Relaxed structures from a DFT study of interstitial Co at the Frank partial of interstitial type in Si (Fd-3m)

They can include metastable forms and reference structures, such as a clean host or a free molecule. Learned potentials proposed many of the starting structures, and made any amorphous part.

The defect in the dipole's cell (CoSi624, net moment 1 μB), relaxed in r2SCAN:
625
Lattice="20.0514 -20.3168 -0.0005 20.2121 20.3168 -0.0013 0 0 15.3992" pbc="T T T"
Si 25.353 -12.403 0.018
Si 18.645 -9.761 0.02
Si 14.119 -9.159 0.01
Si 20.894 -9.016 0.038
Si 14.138 -6.767 0.046
Si 25.558 6.81 0.025
Si 18.799 9.021 0.035
Si 21.046 9.773 0.015
Si 14.335 12.393 0.013
Si 25.367 -10.062 0.053
Si 27.652 -9.539 0.093
Si 27.647 -7.162 0.102
Si 20.919 -6.665 0.074
Si 29.919 -6.609 0.096
Si 23.197 -5.983 0.09
Si 16.374 -5.895 0.068
Si 29.935 -4.231 0.117
Si 23.24 -3.606 0.125
Si 16.39 -3.515 0.117
Si 25.524 -2.911 0.146
Si 11.802 -2.808 0.121
Si 18.67 -2.736 0.124
Si 21.047 2.752 0.121
Si 27.902 2.807 0.118
Si 23.324 3.535 0.109
Si 16.457 3.603 0.134
Si 23.332 5.918 0.059
Si 16.498 5.978 0.094
Si 9.777 6.554 0.127
Si 18.777 6.669 0.073
Si 12.042 7.134 0.113
Si 12.039 9.513 0.092
Si 14.322 10.05 0.051
Si 25.502 -0.485 0.244
Si 18.727 -0.364 0.188
Si 21.008 0.379 0.187
Si 14.17 2.892 0.163
Si 9.757 4.159 0.174
Si 14.18 0.472 0.277
Si 11.917 -0.294 0.426
Si 27.753 0.255 0.361
Si 8.293 -1.336 1.473
Si 31.216 1.34 1.496
Si 6.005 -1.134 1.6
Si 33.674 -1.093 1.698
Si 5.945 1.126 1.657
Si 33.538 1.171 1.654
Si 3.833 1.954 1.743
Si 37.788 1.979 1.742
Si 22.075 18.351 1.736
Si 19.726 -19.146 1.757
Si 6.383 -4.762 1.843
Si 8.502 -3.63 1.842
Si 35.794 -1.934 1.755
Si 22.123 16.01 1.837
Si 19.926 19.16 1.757
Si 24.113 -16.064 1.873
Si 17.551 -15.996 1.851
Si 19.746 -15.207 1.863
Si 26.439 -13.258 1.943
Si 13.079 -13.204 1.881
Si 19.747 -12.877 1.903
Si 15.263 -12.228 1.898
Si 21.98 -12.154 1.921
Si 15.275 -9.869 1.932
Si 10.811 -9.559 1.895
Si 17.504 -9.014 1.95
Si 10.857 -7.182 1.89
Si 33.325 -4.745 1.884
Si 35.613 -4.24 1.867
Si 6.358 4.735 1.899
Si 33.291 4.782 1.883
Si 26.715 6.08 1.947
Si 28.838 7.236 1.875
Si 22.196 9.034 1.943
Si 28.887 9.613 1.89
Si 24.424 9.894 1.923
Si 17.702 12.155 1.917
Si 24.43 12.251 1.887
Si 19.936 12.886 1.896
Si 13.248 13.247 1.936
Si 26.613 13.229 1.868
Si 19.929 15.217 1.855
Si 28.738 -10.452 2.023
Si 22.001 -9.822 1.96
Si 24.274 -9.205 1.981
Si 30.999 -7.513 2.023
Si 24.29 -6.848 2.012
Si 17.525 -6.652 1.988
Si 26.565 -6.251 2.032
Si 12.981 -6.024 1.973
Si 19.789 -5.878 2.004
Si 12.971 -3.589 2.036
Si 19.827 -3.513 2.044
Si 15.234 -2.733 2.048
Si 24.487 2.758 2.039
Si 19.893 3.53 2.042
Si 31.157 3.645 1.95
Si 26.732 3.659 1.997
Si 19.921 5.894 2.001
Si 13.11 6.202 2.042
Si 22.182 6.672 1.982
Si 15.39 6.824 2.016
Si 8.692 7.487 2.037
Si 15.41 9.187 1.98
Si 17.684 9.819 1.957
Si 10.955 10.428 2.021
Si 26.591 -3.861 2.057
Si 28.871 -3.312 2.059
Si 22.119 -2.782 2.059
Si 22.164 -0.404 2.119
Si 17.582 0.423 2.119
Si 17.604 2.799 2.062
Si 10.793 3.153 2.134
Si 13.073 3.796 2.079
Si 28.787 -0.931 2.23
Si 15.313 -0.339 2.174
Si 24.445 0.359 2.17
Si 10.876 0.717 2.427
Si 30.744 -0.177 3.207
Si 8.822 -0.067 3.336
Si 5.026 -1.924 3.546
Si 7.146 1.595 3.577
Co 29.928 1.851 3.556
Si 34.616 1.955 3.558
Si 20.743 -18.344 3.685
Si 32.536 -1.627 3.653
Si 2.869 -1.158 3.651
Si 36.821 -1.139 3.669
Si 2.83 1.154 3.667
Si 36.773 1.175 3.651
Si 18.91 18.358 3.684
Si 20.824 -16.002 3.782
Si 23.042 -15.267 3.801
Si 16.466 -15.221 3.783
Si 23.074 -12.954 3.843
Si 16.431 -12.898 3.819
Si 18.645 -12.093 3.832
Si 11.964 -10.198 3.824
Si 9.708 -6.532 3.806
Si 5.177 -4.212 3.758
Si 9.727 -4.143 3.791
Si 32.246 -3.914 3.814
Si 7.442 3.879 3.821
Si 34.509 4.244 3.788
Si 30.004 6.651 3.798
Si 32.146 7.764 3.807
Si 27.742 10.258 3.821
Si 21.049 12.114 3.825
Si 27.785 12.623 3.798
Si 23.261 12.924 3.808
Si 16.611 12.961 3.838
Si 23.221 15.245 3.767
Si 16.634 15.277 3.796
Si 18.851 16.015 3.775
Si 25.354 -12.401 3.869
Si 25.369 -10.059 3.904
Si 18.653 -9.751 3.871
Si 27.655 -9.536 3.946
Si 14.126 -9.146 3.859
Si 20.903 -9.004 3.888
Si 14.141 -6.758 3.895
Si 20.935 -6.649 3.925
Si 23.217 -5.96 3.941
Si 16.377 -5.89 3.917
Si 27.922 2.993 3.936
Si 29.963 4.3 3.908
Si 23.336 5.916 3.91
Si 16.498 5.979 3.944
Si 18.777 6.67 3.923
Si 25.569 6.793 3.886
Si 18.799 9.021 3.885
Si 25.583 9.186 3.851
Si 12.039 9.515 3.944
Si 21.047 9.773 3.865
Si 14.322 10.053 3.903
Si 14.334 12.397 3.866
Si 27.65 -7.157 3.957
Si 29.917 -6.587 3.966
Si 29.932 -4.197 3.999
Si 23.282 -3.574 3.976
Si 16.392 -3.512 3.965
Si 25.582 -2.857 3.991
Si 11.802 -2.809 3.971
Si 18.672 -2.734 3.972
Si 18.729 -0.362 4.034
Si 21.009 0.379 4.029
Si 21.051 2.752 3.969
Si 14.169 2.893 4.013
Si 23.33 3.535 3.958
Si 16.457 3.603 3.984
Si 9.756 4.159 4.025
Si 9.777 6.555 3.978
Si 12.042 7.135 3.963
Si 25.702 -0.407 4.079
Si 14.179 0.472 4.126
Si 28.111 0.292 4.176
Si 11.916 -0.294 4.276
Si 8.292 -1.335 5.324
Si 31.345 1.48 5.325
Si 6.003 -1.135 5.45
Si 5.943 1.126 5.506
Si 33.622 1.184 5.456
Si 19.726 -19.145 5.604
Si 35.83 -1.938 5.6
Si 33.73 -1.078 5.555
Si 3.832 1.954 5.592
Si 37.789 1.982 5.586
Si 22.074 18.351 5.585
Si 19.926 19.16 5.604
Si 24.113 -16.064 5.723
Si 17.558 -15.993 5.7
Si 19.752 -15.203 5.713
Si 13.096 -13.163 5.736
Si 15.277 -12.207 5.75
Si 10.857 -7.183 5.743
Si 6.383 -4.761 5.693
Si 35.616 -4.24 5.718
Si 8.502 -3.63 5.692
Si 6.358 4.735 5.749
Si 33.337 4.839 5.729
Si 28.889 9.61 5.748
Si 24.43 12.251 5.736
Si 19.936 12.886 5.746
Si 26.612 13.23 5.718
Si 19.93 15.217 5.704
Si 22.124 16.01 5.686
Si 26.44 -13.258 5.793
Si 19.752 -12.871 5.753
Si 21.987 -12.145 5.771
Si 15.282 -9.854 5.783
Si 22.011 -9.81 5.81
Si 10.812 -9.559 5.75
Si 24.287 -9.185 5.83
Si 17.51 -9.006 5.8
Si 17.528 -6.646 5.838
Si 12.981 -6.024 5.824
Si 33.326 -4.743 5.75
Si 31.22 3.754 5.793
Si 26.726 6.053 5.817
Si 22.183 6.671 5.831
Si 28.842 7.231 5.75
Si 22.197 9.034 5.793
Si 15.41 9.188 5.83
Si 17.685 9.819 5.806
Si 24.424 9.894 5.773
Si 17.702 12.156 5.766
Si 13.25 13.249 5.794
Si 28.74 -10.451 5.875
Si 31.001 -7.511 5.879
Si 24.312 -6.821 5.862
Si 26.592 -6.207 5.883
Si 19.792 -5.874 5.852
Si 26.637 -3.799 5.911
Si 12.971 -3.589 5.886
Si 19.831 -3.51 5.889
Si 22.123 -2.781 5.9
Si 15.234 -2.733 5.897
Si 22.182 -0.405 5.942
Si 17.604 2.799 5.91
Si 24.491 2.751 5.888
Si 19.893 3.53 5.889
Si 26.746 3.617 5.89
Si 13.072 3.796 5.928
Si 19.921 5.894 5.85
Si 13.11 6.202 5.891
Si 15.39 6.824 5.866
Si 8.693 7.488 5.888
Si 10.956 10.43 5.873
Si 28.92 -3.184 5.971
Si 15.313 -0.339 6.022
Si 17.583 0.423 5.965
Si 24.472 0.354 5.968
Si 10.792 3.153 5.984
Si 28.868 -0.76 6.251
Si 10.874 0.717 6.277
Si 8.819 -0.066 7.187
Si 30.874 0.111 7.16
Si 5.024 -1.924 7.397
Si 7.142 1.595 7.428
Si 34.634 1.952 7.401
Si 20.742 -18.343 7.535
Si 32.526 -1.565 7.461
Si 2.868 -1.158 7.501
Si 36.833 -1.137 7.523
Si 2.829 1.155 7.517
Si 36.788 1.177 7.504
Si 18.918 18.357 7.537
Si 20.826 -16.001 7.633
Si 16.474 -15.221 7.636
Si 5.178 -4.213 7.609
Si 9.726 -4.142 7.641
Si 34.52 4.242 7.637
Si 27.784 12.625 7.649
Si 23.221 15.245 7.617
Si 16.637 15.275 7.645
Si 18.853 16.014 7.625
Si 23.044 -15.265 7.651
Si 23.076 -12.951 7.693
Si 16.434 -12.898 7.67
Si 25.356 -12.396 7.718
Si 18.646 -12.094 7.683
Si 11.958 -10.215 7.678
Si 18.653 -9.753 7.721
Si 14.121 -9.153 7.711
Si 20.901 -9.007 7.738
Si 14.139 -6.763 7.746
Si 9.707 -6.531 7.658
Si 32.248 -3.862 7.664
Si 7.441 3.878 7.671
Si 29.958 4.21 7.706
Si 29.986 6.59 7.675
Si 25.567 6.797 7.737
Si 32.126 7.741 7.663
Si 18.8 9.021 7.734
Si 25.582 9.189 7.702
Si 21.048 9.772 7.715
Si 27.74 10.261 7.674
Si 21.049 12.114 7.674
Si 14.336 12.393 7.718
Si 23.261 12.923 7.658
Si 16.612 12.96 7.688
Si 25.373 -10.053 7.753
Si 27.658 -9.526 7.794
Si 27.657 -7.144 7.806
Si 20.928 -6.656 7.774
Si 29.924 -6.574 7.819
Si 23.208 -5.969 7.79
Si 16.375 -5.892 7.766
Si 23.257 -3.593 7.825
Si 16.392 -3.513 7.814
Si 25.544 -2.885 7.844
Si 11.801 -2.809 7.821
Si 18.673 -2.735 7.818
Si 21.05 2.751 7.816
Si 27.915 2.824 7.816
Si 23.328 3.533 7.805
Si 16.457 3.603 7.833
Si 23.336 5.915 7.759
Si 16.499 5.978 7.793
Si 9.777 6.554 7.828
Si 18.778 6.669 7.772
Si 12.042 7.134 7.813
Si 12.039 9.514 7.794
Si 14.323 10.05 7.754
Si 29.943 -4.182 7.862
Si 25.546 -0.46 7.948
Si 18.735 -0.363 7.875
Si 21.02 0.378 7.863
Si 14.17 2.892 7.862
Si 9.756 4.159 7.875
Si 14.179 0.472 7.974
Si 11.916 -0.295 8.125
Si 27.81 0.293 8.078
Si 8.29 -1.336 9.174
Si 31.382 1.362 9.168
Si 6.001 -1.134 9.3
Si 33.669 1.161 9.312
Si 35.836 -1.942 9.449
Si 33.73 -1.101 9.386
Si 5.938 1.126 9.358
Si 3.825 1.954 9.446
Si 37.795 1.983 9.442
Si 22.075 18.352 9.437
Si 19.73 -19.145 9.458
Si 6.382 -4.762 9.544
Si 8.501 -3.63 9.543
Si 22.124 16.011 9.535
Si 19.927 19.16 9.459
Si 24.111 -16.064 9.574
Si 17.561 -15.992 9.554
Si 19.755 -15.203 9.565
Si 26.44 -13.256 9.642
Si 13.083 -13.198 9.581
Si 19.754 -12.871 9.604
Si 15.266 -12.224 9.598
Si 21.988 -12.145 9.621
Si 15.275 -9.867 9.632
Si 10.809 -9.561 9.601
Si 17.504 -9.014 9.649
Si 10.857 -7.184 9.593
Si 33.329 -4.729 9.59
Si 35.622 -4.244 9.568
Si 31.194 3.655 9.58
Si 6.357 4.736 9.599
Si 33.308 4.793 9.565
Si 28.834 7.234 9.603
Si 22.197 9.033 9.643
Si 28.885 9.61 9.602
Si 24.424 9.894 9.624
Si 17.703 12.155 9.615
Si 24.429 12.251 9.588
Si 19.936 12.886 9.595
Si 26.612 13.229 9.571
Si 13.251 13.259 9.639
Si 19.93 15.217 9.554
Si 28.74 -10.448 9.722
Si 22.011 -9.81 9.66
Si 24.287 -9.185 9.68
Si 31.003 -7.507 9.728
Si 24.31 -6.822 9.712
Si 17.523 -6.653 9.687
Si 26.59 -6.207 9.733
Si 12.98 -6.025 9.674
Si 19.785 -5.88 9.702
Si 12.971 -3.59 9.735
Si 19.821 -3.516 9.74
Si 15.234 -2.734 9.746
Si 24.477 2.748 9.739
Si 19.893 3.529 9.738
Si 26.735 3.608 9.725
Si 19.921 5.893 9.7
Si 26.722 6.051 9.665
Si 13.111 6.199 9.74
Si 22.183 6.67 9.681
Si 15.39 6.823 9.716
Si 8.693 7.49 9.737
Si 15.411 9.186 9.68
Si 17.685 9.819 9.656
Si 10.957 10.432 9.722
Si 26.627 -3.798 9.762
Si 28.905 -3.159 9.81
Si 22.109 -2.788 9.752
Si 22.138 -0.41 9.805
Si 17.585 0.422 9.809
Si 24.405 0.35 9.846
Si 17.604 2.798 9.759
Si 10.793 3.152 9.833
Si 13.073 3.794 9.777
Si 15.315 -0.339 9.869
Si 28.821 -0.716 10.087
Si 10.877 0.716 10.126
Si 8.821 -0.066 11.035
Si 30.854 0.084 11.026
Si 5.022 -1.922 11.248
Si 32.523 -1.579 11.299
Si 7.144 1.595 11.275
Si 34.637 1.946 11.267
Si 20.732 -18.344 11.395
Si 2.865 -1.157 11.354
Si 36.827 -1.14 11.377
Si 2.822 1.155 11.372
Si 36.79 1.174 11.358
Si 18.914 18.357 11.39
Si 20.823 -16.003 11.487
Si 23.042 -15.267 11.503
Si 16.463 -15.225 11.483
Si 23.075 -12.953 11.543
Si 16.43 -12.903 11.519
Si 18.642 -12.098 11.532
Si 11.956 -10.225 11.525
Si 9.707 -6.533 11.508
Si 5.176 -4.21 11.458
Si 9.727 -4.144 11.491
Si 32.246 -3.872 11.511
Si 7.442 3.878 11.52
Si 29.966 4.17 11.521
Si 34.506 4.236 11.48
Si 29.989 6.563 11.509
Si 32.122 7.727 11.507
Si 27.74 10.258 11.528
Si 21.048 12.114 11.524
Si 27.784 12.622 11.502
Si 23.259 12.927 11.506
Si 16.613 12.959 11.538
Si 23.22 15.248 11.466
Si 16.64 15.273 11.496
Si 18.854 16.014 11.475
Si 25.355 -12.398 11.568
Si 25.371 -10.056 11.603
Si 18.649 -9.758 11.57
Si 27.657 -9.53 11.643
Si 14.117 -9.16 11.559
Si 20.898 -9.011 11.587
Si 14.136 -6.768 11.595
Si 20.923 -6.66 11.624
Si 23.202 -5.975 11.64
Si 16.371 -5.896 11.616
Si 23.333 5.912 11.611
Si 16.499 5.977 11.643
Si 18.777 6.669 11.622
Si 25.567 6.788 11.588
Si 18.799 9.021 11.584
Si 25.582 9.183 11.552
Si 12.041 9.509 11.64
Si 21.046 9.773 11.564
Si 14.322 10.053 11.602
Si 14.335 12.398 11.564
Si 27.653 -7.148 11.654
Si 29.918 -6.571 11.662
Si 29.936 -4.174 11.697
Si 23.245 -3.598 11.675
Si 16.387 -3.517 11.664
Si 25.531 -2.893 11.696
Si 11.803 -2.809 11.671
Si 18.666 -2.738 11.67
Si 18.718 -0.366 11.731
Si 20.992 0.377 11.723
Si 21.044 2.75 11.669
Si 27.898 2.824 11.663
Si 14.171 2.891 11.712
Si 23.322 3.53 11.659
Si 16.458 3.601 11.682
Si 9.756 4.158 11.723
Si 9.777 6.554 11.676
Si 12.043 7.131 11.661
Si 25.518 -0.469 11.801
Si 14.183 0.471 11.824
Si 27.775 0.297 11.931
Si 11.919 -0.295 11.975
Si 8.293 -1.334 13.022
Si 31.364 1.359 13.02
Si 6.005 -1.134 13.149
Si 33.708 -1.108 13.239
Si 5.944 1.126 13.206
Si 33.65 1.154 13.168
Si 19.712 -19.146 13.318
Si 35.819 -1.942 13.301
Si 3.832 1.954 13.293
Si 37.769 1.978 13.309
Si 22.07 18.352 13.29
Si 19.919 19.16 13.314
Si 24.113 -16.065 13.423
Si 17.546 -15.996 13.405
Si 19.744 -15.207 13.415
Si 13.079 -13.203 13.429
Si 15.262 -12.228 13.446
Si 10.81 -9.569 13.449
Si 10.857 -7.19 13.442
Si 6.382 -4.758 13.392
Si 33.325 -4.733 13.44
Si 35.619 -4.245 13.417
Si 8.501 -3.628 13.391
Si 31.186 3.651 13.427
Si 6.358 4.734 13.448
Si 33.3 4.787 13.414
Si 28.846 7.207 13.448
Si 28.891 9.591 13.449
Si 24.427 12.256 13.433
Si 19.936 12.886 13.446
Si 26.61 13.234 13.418
Si 19.93 15.217 13.405
Si 22.123 16.011 13.387
Si 26.439 -13.259 13.492
Si 19.748 -12.875 13.453
Si 21.983 -12.15 13.471
Si 15.273 -9.871 13.48
Si 22.006 -9.815 13.509
Si 24.282 -9.192 13.529
Si 17.501 -9.017 13.498
Si 17.52 -6.656 13.537
Si 12.98 -6.028 13.523
Si 26.723 6.046 13.517
Si 22.179 6.672 13.53
Si 22.194 9.035 13.492
Si 15.411 9.186 13.528
Si 17.685 9.819 13.507
Si 24.419 9.9 13.468
Si 17.703 12.155 13.467
Si 13.249 13.255 13.488
Si 28.739 -10.453 13.571
Si 31.003 -7.522 13.563
Si 24.304 -6.829 13.561
Si 26.584 -6.218 13.581
Si 19.782 -5.883 13.552
Si 26.617 -3.812 13.609
Si 12.971 -3.591 13.586
Si 19.815 -3.519 13.591
Si 22.102 -2.792 13.604
Si 15.234 -2.735 13.598
Si 24.475 2.745 13.592
Si 17.602 2.798 13.611
Si 19.891 3.529 13.591
Si 26.737 3.603 13.582
Si 13.073 3.795 13.628
Si 19.919 5.894 13.55
Si 13.111 6.2 13.59
Si 15.39 6.823 13.565
Si 8.692 7.487 13.586
Si 10.957 10.422 13.564
Si 28.896 -3.179 13.65
Si 22.125 -0.413 13.656
Si 15.313 -0.34 13.724
Si 24.387 0.345 13.698
Si 17.583 0.421 13.668
Si 10.793 3.153 13.683
Si 28.799 -0.739 13.91
Si 10.878 0.716 13.975
Si 8.823 -0.067 14.885
Si 30.81 0.078 14.867
Si 5.026 -1.923 15.097
Si 7.146 1.595 15.125
Si 34.573 1.932 15.148
Si 20.743 -18.344 15.238
Si 32.491 -1.577 15.155
Si 2.87 -1.158 15.202
Si 36.809 -1.141 15.231
Si 2.83 1.155 15.217
Si 36.744 1.172 15.225
Si 18.901 18.358 15.243
Si 20.823 -16.003 15.333
Si 16.447 -15.232 15.336
Si 5.177 -4.211 15.308
Si 9.727 -4.142 15.339
Si 34.485 4.228 15.339
Si 27.784 12.626 15.345
Si 23.221 15.245 15.317
Si 16.636 15.275 15.346
Si 18.851 16.014 15.326
Si 23.041 -15.268 15.351
Si 23.073 -12.955 15.392
Si 16.424 -12.908 15.368
Si 18.637 -12.103 15.381
Si 11.958 -10.226 15.374
Si 9.707 -6.53 15.354
Si 32.238 -3.877 15.361
Si 7.443 3.879 15.37
Si 29.976 4.145 15.396
Si 30 6.548 15.364
Si 32.125 7.725 15.357
Si 25.577 9.198 15.393
Si 27.739 10.263 15.365
Si 21.048 12.114 15.375
Si 23.26 12.924 15.357
Si 16.611 12.96 15.389
